Relaxed structures from a DFT study of interstitial C at the coincidence interface of Si-terminated CoSi2(111) with Ru(0001)

They can include metastable forms and reference structures, such as a clean host or a free molecule. Learned potentials proposed many of the starting structures, and made any amorphous part.

A periodic cell (CCo35Ru52Si70), relaxed in r2SCAN with the first 34 atoms held:
158
Lattice="9.3964 3.255 0 -7.5171 6.51 0 5.6379 -1.085 23.7908" pbc="T T T"
Ru 3.912 2.855 18.976
Ru 2.38 4.944 18.976
Ru 4.955 5.226 18.976
Ru 8.289 0.727 19.127
Ru 1.214 2.445 19.085
Ru 6.659 3.095 19.085
Ru 12.126 3.571 19.127
Ru 7.745 5.472 19.127
Ru 3.374 7.486 19.085
Ru 5.478 0.576 19.239
Ru -0.377 4.727 19.239
Ru 6.146 7.722 19.239
Ru 9.387 3.257 19.702
Si 7.393 1.989 21.032
Si 11.482 2.164 21.032
Si -1.889 5.427 21.043
Si 9.285 5.617 21.032
Si 3.792 1.95 21.06
Si 1.656 5.5 21.06
Si 5.798 5.575 21.06
Co 3.749 4.342 21.362
Co 9.461 1.158 21.522
Co 7.531 4.242 21.522
Co 11.167 4.371 21.522
Co 5.596 1.034 21.928
Co -0.04 4.396 21.928
Co 5.69 7.596 21.928
Si 1.897 3.27 22.482
Si 5.603 3.274 22.482
Si 9.387 3.257 22.494
Si 3.747 6.482 22.482
Si 7.528 0.05 22.628
Si 13.093 3.25 22.628
Si 7.539 6.47 22.628
Si -1.881 5.438 0.123
Si 3.777 2.196 0.171
Si 1.878 5.415 0.171
Si 5.616 5.451 0.171
Si -0.002 2.187 0.363
Si -5.637 5.444 0.364
Si 0.003 8.695 0.364
Co -3.713 4.344 0.972
Co -0.013 4.402 0.971
Co 3.758 4.356 0.96
Co -1.911 7.577 0.97
Co 1.92 1.127 1.077
Co 7.476 4.379 1.075
Co 1.883 7.564 1.075
Si 5.606 3.249 1.774
Si -1.861 3.298 1.811
Si 1.875 3.312 1.78
Si 9.398 3.274 1.814
Si -3.743 6.501 1.808
Si -0.027 6.529 1.808
Si 3.797 6.512 1.78
Si -3.741 4.372 3.305
Si 0.014 4.377 3.304
Si 3.771 4.375 3.286
Si -1.87 7.627 3.303
Si 1.901 1.121 3.361
Si 7.531 4.386 3.358
Si 1.889 7.626 3.358
Co -1.864 3.304 4.103
Co 1.902 3.299 4.07
Co 5.642 3.296 4.062
Co 9.412 3.293 4.096
Co -3.733 6.54 4.101
Co 0.005 6.538 4.098
Co 3.775 6.534 4.069
Si 0.02 2.217 4.838
Si 7.521 2.205 4.819
Si 3.778 8.708 4.831
Si 3.779 2.21 4.867
Si -1.864 5.462 4.886
Si 1.895 5.459 4.865
Si 5.651 5.465 4.86
Si -1.878 3.32 6.394
Si 1.931 3.306 6.364
Si 5.652 3.33 6.355
Si 9.428 3.315 6.377
Si 0.026 6.527 6.387
Si -3.701 6.583 6.391
Si 3.774 6.551 6.363
Co 7.506 2.202 7.101
Co 0.031 2.271 7.13
Co 3.831 8.726 7.121
Co 3.815 2.251 7.194
Co 1.917 5.441 7.189
Co -1.856 5.474 7.209
Co 5.63 5.49 7.184
Si 7.543 4.389 7.826
Si 1.908 7.658 7.808
Si 1.905 1.146 7.851
Si 5.661 1.119 7.983
Si 0.026 4.417 8.001
Si 3.793 4.407 8.017
Si 5.677 7.636 8.003
Si 7.53 2.184 9.342
Si 0.004 2.258 9.378
Si 3.861 2.268 9.442
Si 3.824 8.781 9.365
Si -1.849 5.474 9.461
Si 1.936 5.528 9.451
Si 5.651 5.478 9.459
Co 1.945 7.718 10.033
Co 1.894 1.199 10.148
Co 7.563 4.356 10.056
Co 5.636 1.061 10.433
Co -0.013 4.515 10.449
Co 5.75 7.607 10.435
Co 3.832 4.435 10.56
Si 1.82 3.375 10.754
Si 3.68 0.016 10.889
Si 5.882 3.235 10.924
Si 9.372 3.286 10.891
Si 7.632 6.399 10.936
Si 3.725 6.799 10.94
Si 0.192 6.76 10.991
C 2.566 1.759 11.801
Ru -1.875 5.427 12.297
Ru 1.991 8.101 12.732
Ru 7.858 3.918 12.764
Ru 10.596 4.123 12.818
Ru 4.778 8.364 12.838
Ru 4.141 1.18 12.864
Ru 6.721 1.449 12.881
Ru -0.287 3.214 12.875
Ru 2.53 3.445 12.934
Ru 0.836 5.554 12.922
Ru 6.3 6.226 12.899
Ru 5.135 3.756 13.013
Ru 3.584 5.824 13.006
Ru 2.75 0.229 14.948
Ru 9.347 3.22 14.93
Ru 7.801 5.504 14.917
Ru 0.704 7.25 14.924
Ru 3.423 7.569 14.924
Ru 6.235 7.815 14.933
Ru 5.53 0.444 15.008
Ru 1.113 2.452 14.963
Ru 3.907 2.703 15.024
Ru 6.685 2.999 14.952
Ru -0.509 4.748 14.963
Ru 2.249 5.005 15.03
Ru 5.078 5.311 15.021
Ru 2.416 3.378 16.97
Ru 5.241 3.672 16.968
Ru 3.577 5.983 16.963
Ru 6.374 6.235 17.047
Ru 4.077 1.122 17.057
Ru 6.793 1.424 17.086
Ru 9.511 1.705 17.056
Ru -0.309 3.163 17.081
Ru 7.981 3.916 17.051
Ru 10.649 4.123 17.051
Ru -1.899 5.415 17.137
Ru 0.79 5.664 17.058
Ru 4.758 8.429 17.08

A slab (CCo35Ru52Si70), relaxed in r2SCAN with the first 34 atoms held:
158
Lattice="9.3964 3.255 0 -7.5171 6.51 0 0 0 34.78" pbc="T T F"
Ru 3.912 2.855 12.574
Ru 2.38 4.944 12.574
Ru 4.955 5.226 12.574
Ru -1.651 2.217 12.725
Ru 1.214 2.445 12.683
Ru 6.659 3.095 12.683
Ru -4.788 6.826 12.725
Ru 0.772 7.237 12.725
Ru 3.374 7.486 12.683
Ru -3.25 4.467 12.837
Ru -0.377 4.727 12.837
Ru -2.039 7.086 12.837
Ru 9.387 3.257 13.3
Si -0.111 2.362 14.631
Si -5.432 5.419 14.631
Si -1.889 5.427 14.641
Si -0.124 8.499 14.631
Si 3.792 1.951 14.658
Si 1.656 5.5 14.658
Si 5.798 5.575 14.658
Co 3.749 4.342 14.96
Co 1.771 1.116 15.12
Co 7.531 4.242 15.12
Co 1.944 7.668 15.12
Co -3.706 4.341 15.526
Co -0.04 4.396 15.526
Co -1.921 7.544 15.526
Si 1.897 3.27 16.08
Si 5.603 3.274 16.08
Si 9.387 3.257 16.092
Si 3.747 6.482 16.08
Si -1.857 3.215 16.226
Si -3.821 6.505 16.226
Si 0.011 6.56 16.226
C 1.151 2.5 5.553
Ru 1.311 0.811 6.443
Ru 2.54 3.478 6.435
Ru -3.033 2.933 6.508
Ru -0.383 3.216 6.457
Ru 5.21 3.684 6.503
Ru 7.889 3.874 6.505
Ru -4.619 5.192 6.513
Ru -1.895 5.419 6.521
Ru 0.831 5.751 6.519
Ru 3.592 5.936 6.495
Ru -3.385 7.638 6.518
Ru -0.715 7.932 6.527
Ru 2.005 8.184 6.5
Ru -1.589 2.248 8.526
Ru 1.131 2.487 8.534
Ru 3.919 2.728 8.505
Ru 6.671 2.993 8.533
Ru 9.382 3.254 8.529
Ru 2.271 5.011 8.501
Ru 5.057 5.291 8.515
Ru -4.762 6.76 8.528
Ru 3.462 7.552 8.521
Ru -3.184 4.527 8.566
Ru -0.463 4.754 8.555
Ru -2.005 6.991 8.571
Ru 0.715 7.276 8.553
Ru 2.439 3.399 10.533
Ru 5.224 3.677 10.542
Ru 3.584 5.96 10.54
Ru 1.27 0.901 10.648
Ru -3.036 2.958 10.632
Ru 0.822 5.657 10.65
Ru -3.447 7.66 10.648
Ru -0.294 3.171 10.674
Ru 7.985 3.913 10.679
Ru -4.642 5.182 10.681
Ru -1.886 5.425 10.724
Ru -0.728 7.937 10.691
Ru 2.009 8.225 10.662
Si 3.749 4.343 17.514
Si 1.849 1.098 17.562
Si 7.51 4.32 17.563
Si 1.889 7.612 17.562
Si -3.766 4.34 17.752
Si -0.006 4.348 17.752
Si -1.893 7.6 17.752
Co 1.917 3.244 18.367
Co 5.616 3.306 18.368
Co 9.387 3.258 18.36
Co 3.714 6.479 18.368
Co -1.882 3.213 18.473
Co -3.81 6.531 18.473
Co 0.028 6.541 18.474
Si 0.029 2.158 19.182
Si 3.768 2.194 19.205
Si -5.677 5.402 19.182
Si -1.888 5.428 19.214
Si 1.88 5.4 19.204
Si 5.602 5.434 19.205
Si -0.016 8.721 19.183
Si 1.88 3.254 20.704
Si 5.63 3.269 20.705
Si 9.389 3.259 20.694
Si 3.742 6.508 20.704
Si -1.887 3.257 20.761
Si -3.769 6.514 20.761
Si -0.007 6.516 20.761
Co 0.004 2.166 21.476
Co 3.758 2.18 21.497
Co -5.658 5.42 21.477
Co -1.888 5.428 21.504
Co 1.873 5.418 21.496
Co 5.619 5.432 21.498
Co -0.008 8.697 21.478
Si 1.875 1.082 22.242
Si 7.51 4.348 22.243
Si 1.864 7.595 22.243
Si -3.776 4.344 22.251
Si -0.007 4.334 22.251
Si 3.749 4.342 22.251
Si -1.883 7.603 22.252
Si -0.003 2.169 23.786
Si 3.755 2.171 23.799
Si -5.65 5.423 23.787
Si -1.887 5.426 23.802
Si 1.87 5.422 23.799
Si 5.628 5.428 23.8
Si -0.008 8.686 23.787
Co 1.876 1.082 24.545
Co 7.511 4.346 24.546
Co 1.867 7.593 24.546
Co -3.769 4.343 24.553
Co -0.009 4.336 24.553
Co 3.751 4.339 24.552
Co -1.882 7.596 24.553
Si 1.873 3.25 25.335
Si -1.888 3.256 25.342
Si 5.635 3.255 25.335
Si 9.39 3.253 25.328
Si -3.762 6.509 25.341
Si -0.007 6.505 25.343
Si 3.749 6.51 25.335
Si 1.873 1.084 26.85
Si -3.766 4.341 26.854
Si -0.009 4.34 26.854
Si 3.751 4.34 26.856
Si 7.509 4.342 26.85
Si -1.886 7.594 26.854
Si 1.869 7.594 26.851
Co -1.887 3.253 27.63
Co 1.873 3.252 27.621
Co 5.632 3.255 27.621
Co 9.389 3.253 27.614
Co -3.766 6.509 27.629
Co -0.007 6.508 27.63
Co 3.75 6.508 27.62
Si -0.007 2.167 28.276
Si 3.753 2.168 28.278
Si -5.647 5.423 28.276
Si -1.887 5.423 28.284
Si 1.872 5.422 28.278
Si 5.629 5.424 28.278
Si -0.006 8.679 28.277

A slab (CCo35Ru52Si70), relaxed in r2SCAN with the first 34 atoms held:
158
Lattice="9.3964 3.255 0 -7.5171 6.51 0 0 0 34.78" pbc="T T F"
Ru 3.912 2.855 12.574
Ru 2.38 4.944 12.574
Ru 4.955 5.226 12.574
Ru -1.651 2.217 12.725
Ru 1.214 2.445 12.683
Ru 6.659 3.095 12.683
Ru -4.788 6.826 12.725
Ru 0.772 7.237 12.725
Ru 3.374 7.486 12.683
Ru -3.25 4.467 12.837
Ru -0.377 4.727 12.837
Ru -2.039 7.086 12.837
Ru 9.387 3.257 13.3
Si -0.111 2.362 14.631
Si -5.432 5.419 14.631
Si -1.889 5.427 14.641
Si -0.124 8.499 14.631
Si 3.792 1.951 14.658
Si 1.656 5.5 14.658
Si 5.798 5.575 14.658
Co 3.749 4.342 14.96
Co 1.771 1.116 15.12
Co 7.531 4.242 15.12
Co 1.944 7.668 15.12
Co -3.706 4.341 15.526
Co -0.04 4.396 15.526
Co -1.921 7.544 15.526
Si 1.897 3.27 16.08
Si 5.603 3.274 16.08
Si 9.387 3.257 16.092
Si 3.747 6.482 16.08
Si -1.857 3.215 16.226
Si -3.821 6.505 16.226
Si 0.011 6.56 16.226
C 3.756 4.336 5.534
Ru 2.354 3.361 6.389
Ru 5.306 3.625 6.39
Ru 3.586 6.038 6.392
Ru 1.322 0.909 6.511
Ru -2.993 2.974 6.519
Ru -0.314 3.169 6.528
Ru 7.934 3.956 6.508
Ru -4.632 5.192 6.529
Ru -1.891 5.428 6.53
Ru 0.784 5.689 6.519
Ru -3.453 7.607 6.518
Ru -0.717 7.92 6.529
Ru 1.993 8.161 6.511
Ru 1.109 2.469 8.547
Ru 3.911 2.745 8.492
Ru 6.693 2.99 8.548
Ru 9.386 3.256 8.532
Ru 2.287 4.998 8.493
Ru 5.051 5.276 8.493
Ru 3.449 7.565 8.548
Ru -1.59 2.254 8.551
Ru -3.188 4.541 8.571
Ru -0.472 4.743 8.572
Ru -4.782 6.752 8.551
Ru -2.005 6.995 8.57
Ru 0.709 7.267 8.551
Ru 2.436 3.397 10.531
Ru 5.224 3.678 10.531
Ru 3.587 5.953 10.531
Ru -3.048 2.959 10.632
Ru 0.829 5.657 10.632
Ru -3.447 7.669 10.631
Ru 1.265 0.893 10.671
Ru -0.297 3.172 10.689
Ru 7.979 3.916 10.671
Ru -4.638 5.176 10.689
Ru -1.89 5.428 10.726
Ru -0.732 7.935 10.69
Ru 2.002 8.22 10.671
Si 3.749 4.344 17.513
Si 1.848 1.098 17.562
Si 7.509 4.32 17.562
Si 1.889 7.612 17.562
Si -3.766 4.34 17.752
Si -0.007 4.348 17.752
Si -1.893 7.6 17.752
Co 1.917 3.244 18.366
Co 5.616 3.306 18.368
Co 9.386 3.258 18.36
Co 3.714 6.479 18.367
Co -1.883 3.212 18.473
Co -3.811 6.531 18.473
Co 0.028 6.541 18.473
Si 0.028 2.159 19.181
Si 3.767 2.194 19.204
Si -5.678 5.403 19.182
Si -1.889 5.428 19.213
Si 1.88 5.4 19.203
Si 5.601 5.433 19.205
Si -0.017 8.721 19.182
Si 1.879 3.254 20.703
Si 5.629 3.269 20.704
Si 9.387 3.258 20.693
Si 3.741 6.508 20.704
Si -1.888 3.256 20.76
Si -3.77 6.514 20.76
Si -0.008 6.516 20.761
Co 0.002 2.166 21.476
Co 3.757 2.18 21.496
Co -5.659 5.42 21.476
Co -1.889 5.428 21.503
Co 1.871 5.417 21.495
Co 5.618 5.431 21.497
Co -0.01 8.697 21.477
Si 1.873 1.082 22.241
Si 3.748 4.342 22.25
Si 7.508 4.348 22.242
Si 1.863 7.595 22.242
Si -3.777 4.344 22.25
Si -0.008 4.334 22.25
Si -1.884 7.603 22.25
Si -0.005 2.168 23.786
Si 3.754 2.171 23.799
Si -5.651 5.423 23.786
Si -1.889 5.426 23.802
Si 1.869 5.422 23.798
Si 5.626 5.428 23.799
Si -0.009 8.686 23.786
Co 1.874 1.081 24.544
Co 7.509 4.345 24.545
Co 1.865 7.593 24.545
Co -3.771 4.343 24.552
Co -0.01 4.335 24.552
Co 3.749 4.339 24.551
Co -1.883 7.596 24.552
Si 1.871 3.249 25.334
Si -1.89 3.255 25.341
Si 5.633 3.255 25.334
Si 9.388 3.253 25.326
Si -3.763 6.509 25.34
Si -0.009 6.505 25.341
Si 3.747 6.509 25.334
Si 1.871 1.084 26.849
Si 7.508 4.342 26.849
Si 1.868 7.594 26.849
Si -3.767 4.341 26.853
Si -0.011 4.34 26.853
Si 3.749 4.339 26.855
Si -1.888 7.594 26.853
Co -1.889 3.253 27.629
Co 1.871 3.251 27.62
Co 5.63 3.254 27.619
Co 9.388 3.253 27.612
Co -3.767 6.509 27.627
Co -0.009 6.507 27.629
Co 3.748 6.508 27.619
Si -0.008 2.167 28.275
Si 3.751 2.168 28.276
Si -5.648 5.423 28.274
Si -1.889 5.423 28.282
Si 1.87 5.422 28.277
Si 5.628 5.424 28.276
Si -0.008 8.679 28.275

A slab (CCo35Ru52Si70), relaxed in r2SCAN with the first 34 atoms held:
158
Lattice="9.3964 3.255 0 -7.5171 6.51 0 0 0 34.78" pbc="T T F"
Ru 3.912 2.855 12.574
Ru 2.38 4.944 12.574
Ru 4.955 5.226 12.574
Ru -1.651 2.217 12.725
Ru 1.214 2.445 12.683
Ru 6.659 3.095 12.683
Ru -4.788 6.826 12.725
Ru 0.772 7.237 12.725
Ru 3.374 7.486 12.683
Ru -3.25 4.467 12.837
Ru -0.377 4.727 12.837
Ru -2.039 7.086 12.837
Ru 9.387 3.257 13.3
Si -0.111 2.362 14.631
Si -5.432 5.419 14.631
Si -1.889 5.427 14.641
Si -0.124 8.499 14.631
Si 3.792 1.951 14.658
Si 1.656 5.5 14.658
Si 5.798 5.575 14.658
Co 3.749 4.342 14.96
Co 1.771 1.116 15.12
Co 7.531 4.242 15.12
Co 1.944 7.668 15.12
Co -3.706 4.341 15.526
Co -0.04 4.396 15.526
Co -1.921 7.544 15.526
Si 1.897 3.27 16.08
Si 5.603 3.274 16.08
Si 9.387 3.257 16.092
Si 3.747 6.482 16.08
Si -1.857 3.215 16.226
Si -3.821 6.505 16.226
Si 0.011 6.56 16.226
Ru 1.298 0.908 6.505
Ru -3.039 2.942 6.517
Ru -0.306 3.17 6.52
Ru 2.449 3.412 6.504
Ru 5.206 3.676 6.503
Ru 7.95 3.931 6.504
Ru -4.63 5.182 6.52
Ru -1.886 5.424 6.523
Ru 0.841 5.671 6.517
Ru 3.6 5.933 6.504
Ru -3.462 7.665 6.517
Ru -0.721 7.922 6.519
Ru 2.006 8.181 6.504
Ru -1.592 2.255 8.539
Ru 1.123 2.482 8.517
Ru 3.912 2.736 8.513
Ru 6.674 2.993 8.517
Ru 9.388 3.256 8.533
Ru 2.28 5.003 8.514
Ru 5.059 5.282 8.514
Ru -4.779 6.754 8.539
Ru 0.709 7.266 8.539
Ru 3.455 7.546 8.518
Ru -3.184 4.534 8.562
Ru -0.466 4.75 8.562
Ru -2.012 6.995 8.561
Ru 2.43 3.394 10.542
Ru 5.231 3.674 10.542
Ru 3.588 5.96 10.542
Ru -3.04 2.961 10.634
Ru 0.824 5.664 10.634
Ru -3.448 7.659 10.634
Ru 1.266 0.893 10.66
Ru -0.296 3.168 10.681
Ru 7.978 3.916 10.661
Ru -4.642 5.178 10.681
Ru -1.888 5.428 10.723
Ru -0.728 7.937 10.682
Ru 2.003 8.217 10.661
Si 3.749 4.343 17.512
Si 1.849 1.096 17.564
Si 7.509 4.319 17.562
Si 1.888 7.609 17.562
Si -3.767 4.335 17.753
Si -0.01 4.345 17.753
Si -1.892 7.597 17.756
Co 1.916 3.243 18.362
Co 5.616 3.306 18.365
Co 9.386 3.255 18.357
Co 3.713 6.476 18.367
Co -1.884 3.209 18.474
Co -3.809 6.527 18.473
Co 0.027 6.537 18.473
Si 0.028 2.155 19.176
Si 3.768 2.194 19.196
Si -5.679 5.399 19.177
Si -1.888 5.424 19.216
Si 1.88 5.396 19.2
Si 5.6 5.432 19.207
Si -0.018 8.719 19.177
Si 1.878 3.245 20.699
Si 5.625 3.266 20.703
Si 3.741 6.505 20.703
Si 1.871 9.761 20.691
Si -1.889 3.253 20.763
Si -3.766 6.507 20.764
Si -0.008 6.507 20.762
Co 0.002 2.157 21.468
Co 3.754 2.173 21.485
Co -5.656 5.417 21.471
Co -1.888 5.423 21.51
Co 1.874 5.406 21.492
Co 5.615 5.431 21.503
Co -0.013 8.69 21.471
Si 7.507 4.343 22.241
Si 1.865 7.587 22.233
Si 1.873 1.077 22.254
Si -3.777 4.343 22.274
Si -0.006 4.326 22.253
Si 3.751 4.333 22.263
Si -1.887 7.599 22.262
Si -0.006 2.159 23.772
Si 3.75 2.166 23.779
Si -5.652 5.425 23.777
Si -1.882 5.425 23.803
Si 1.884 5.402 23.793
Si 5.625 5.445 23.807
Si -0.012 8.679 23.776
Co 7.504 4.349 24.538
Co 1.873 7.573 24.526
Co 1.872 1.084 24.568
Co 0.001 4.316 24.555
Co 3.763 4.319 24.569
Co -3.774 4.367 24.587
Co -1.895 7.601 24.566
Si -1.893 3.264 25.345
Si 1.883 3.252 25.348
Si 0 6.491 25.32
Si 3.755 6.497 25.343
Si 1.834 9.731 25.294
Si 5.646 3.255 25.366
Si -3.765 6.522 25.365
Si 1.784 0.999 26.801
Si 0.024 4.317 26.846
Si 7.545 4.375 26.822
Si -1.83 7.605 26.825
Si 1.881 7.573 26.818
Si 3.805 4.323 26.86
Si -3.773 4.411 26.897
Co -1.879 3.298 27.633
Co -0.001 6.486 27.602
Co 3.762 6.477 27.636
Co 1.86 9.75 27.599
Co 1.895 3.203 27.684
Co 5.753 3.306 27.675
Co -3.792 6.636 27.743
C 2.903 1.797 28.101
Si 1.858 5.42 28.239
Si -0.071 2.151 28.3
Si -5.697 5.374 28.29
Si -1.877 5.453 28.273
Si 5.672 5.48 28.252
Si 0.067 8.614 28.261
Si 4.516 1.965 28.896

A slab (CCo35Ru52Si70), relaxed in r2SCAN with the first 34 atoms held:
158
Lattice="9.3964 3.255 0 -7.5171 6.51 0 0 0 34.78" pbc="T T F"
Ru 3.912 2.855 12.574
Ru 2.38 4.944 12.574
Ru 4.955 5.226 12.574
Ru -1.651 2.217 12.725
Ru 1.214 2.445 12.683
Ru 6.659 3.095 12.683
Ru -4.788 6.826 12.725
Ru 0.772 7.237 12.725
Ru 3.374 7.486 12.683
Ru -3.25 4.467 12.837
Ru -0.377 4.727 12.837
Ru -2.039 7.086 12.837
Ru 9.387 3.257 13.3
Si -0.111 2.362 14.631
Si -5.432 5.419 14.631
Si -1.889 5.427 14.641
Si -0.124 8.499 14.631
Si 3.792 1.951 14.658
Si 1.656 5.5 14.658
Si 5.798 5.575 14.658
Co 3.749 4.342 14.96
Co 1.771 1.116 15.12
Co 7.531 4.242 15.12
Co 1.944 7.668 15.12
Co -3.706 4.341 15.526
Co -0.04 4.396 15.526
Co -1.921 7.544 15.526
Si 1.897 3.27 16.08
Si 5.603 3.274 16.08
Si 9.387 3.257 16.092
Si 3.747 6.482 16.08
Si -1.857 3.215 16.226
Si -3.821 6.505 16.226
Si 0.011 6.56 16.226
Ru 1.276 1.149 6.375
Ru -4.43 5.082 6.405
Ru 1.818 8.052 6.388
Ru -3.024 2.92 6.529
Ru -0.323 3.161 6.524
Ru 2.466 3.435 6.513
Ru 5.199 3.673 6.515
Ru 7.877 3.952 6.464
Ru -1.882 5.444 6.529
Ru 0.857 5.658 6.52
Ru 3.626 5.849 6.456
Ru -3.402 7.707 6.472
Ru -0.746 7.926 6.528
C -6.093 5.855 7.063
Ru -1.576 2.221 8.548
Ru 1.115 2.507 8.531
Ru 3.908 2.71 8.515
Ru 6.696 3 8.523
Ru 9.343 3.277 8.531
Ru 2.302 5.028 8.516
Ru 5.04 5.293 8.517
Ru -4.733 6.78 8.534
Ru 0.688 7.243 8.549
Ru 3.465 7.483 8.502
Ru -3.16 4.529 8.572
Ru -0.463 4.747 8.573
Ru -2.04 6.997 8.566
Ru 2.432 3.405 10.545
Ru 5.229 3.67 10.536
Ru -3.031 2.955 10.637
Ru 0.822 5.659 10.644
Ru 3.587 5.966 10.56
Ru -3.451 7.657 10.646
Ru 2.011 8.214 10.648
Ru 1.273 0.887 10.653
Ru -0.299 3.175 10.692
Ru 7.991 3.908 10.682
Ru -4.649 5.177 10.672
Ru -1.883 5.426 10.734
Ru -0.738 7.931 10.687
Si 3.748 4.343 17.514
Si 1.848 1.097 17.562
Si 7.509 4.319 17.562
Si 1.888 7.612 17.562
Si -3.768 4.339 17.752
Si -0.007 4.347 17.752
Si -1.894 7.599 17.752
Co 1.916 3.243 18.367
Co 5.615 3.305 18.368
Co 9.386 3.257 18.36
Co 3.713 6.478 18.368
Co -1.884 3.211 18.473
Co -3.812 6.531 18.473
Co 0.027 6.54 18.473
Si 0.027 2.158 19.181
Si 3.766 2.192 19.205
Si -5.678 5.402 19.182
Si -1.89 5.427 19.213
Si 1.879 5.399 19.204
Si 5.6 5.433 19.205
Si -0.017 8.72 19.182
Si 1.878 3.252 20.704
Si 5.627 3.268 20.704
Si 9.386 3.257 20.693
Si 3.739 6.507 20.704
Si -1.89 3.255 20.76
Si -3.772 6.513 20.76
Si -0.009 6.514 20.76
Co 0.001 2.164 21.475
Co 3.756 2.178 21.496
Co -5.661 5.419 21.476
Co -1.89 5.426 21.503
Co 1.87 5.416 21.496
Co 5.617 5.43 21.497
Co -0.011 8.695 21.477
Si 1.872 1.08 22.242
Si 7.507 4.347 22.242
Si 1.861 7.593 22.242
Si -3.778 4.342 22.25
Si -0.01 4.332 22.25
Si 3.747 4.34 22.25
Si -1.885 7.601 22.251
Si -0.007 2.166 23.786
Si 3.752 2.169 23.799
Si -5.653 5.421 23.786
Si -1.89 5.424 23.802
Si 1.867 5.42 23.799
Si 5.624 5.426 23.799
Si -0.011 8.684 23.786
Co 1.872 1.079 24.544
Co 7.507 4.343 24.545
Co 1.863 7.591 24.545
Co -3.773 4.341 24.552
Co -0.012 4.333 24.552
Co 3.748 4.337 24.551
Co -1.885 7.594 24.552
Si 1.869 3.247 25.334
Si -1.891 3.253 25.341
Si 5.631 3.252 25.334
Si 9.386 3.251 25.327
Si -3.765 6.507 25.34
Si -0.011 6.503 25.342
Si 3.746 6.507 25.334
Si 1.87 1.081 26.849
Si 7.506 4.339 26.849
Si 1.866 7.592 26.849
Si -3.769 4.339 26.853
Si -0.013 4.337 26.853
Si 3.747 4.337 26.855
Si -1.89 7.591 26.853
Co 1.869 3.249 27.62
Co -1.891 3.25 27.629
Co 5.628 3.252 27.62
Co 9.386 3.251 27.613
Co -3.769 6.506 27.628
Co -0.011 6.505 27.629
Co 3.746 6.506 27.619
Si -0.01 2.164 28.275
Si 3.749 2.166 28.277
Si -5.65 5.421 28.275
Si -1.89 5.421 28.282
Si 1.868 5.42 28.277
Si 5.626 5.422 28.277
Si -0.01 8.677 28.275
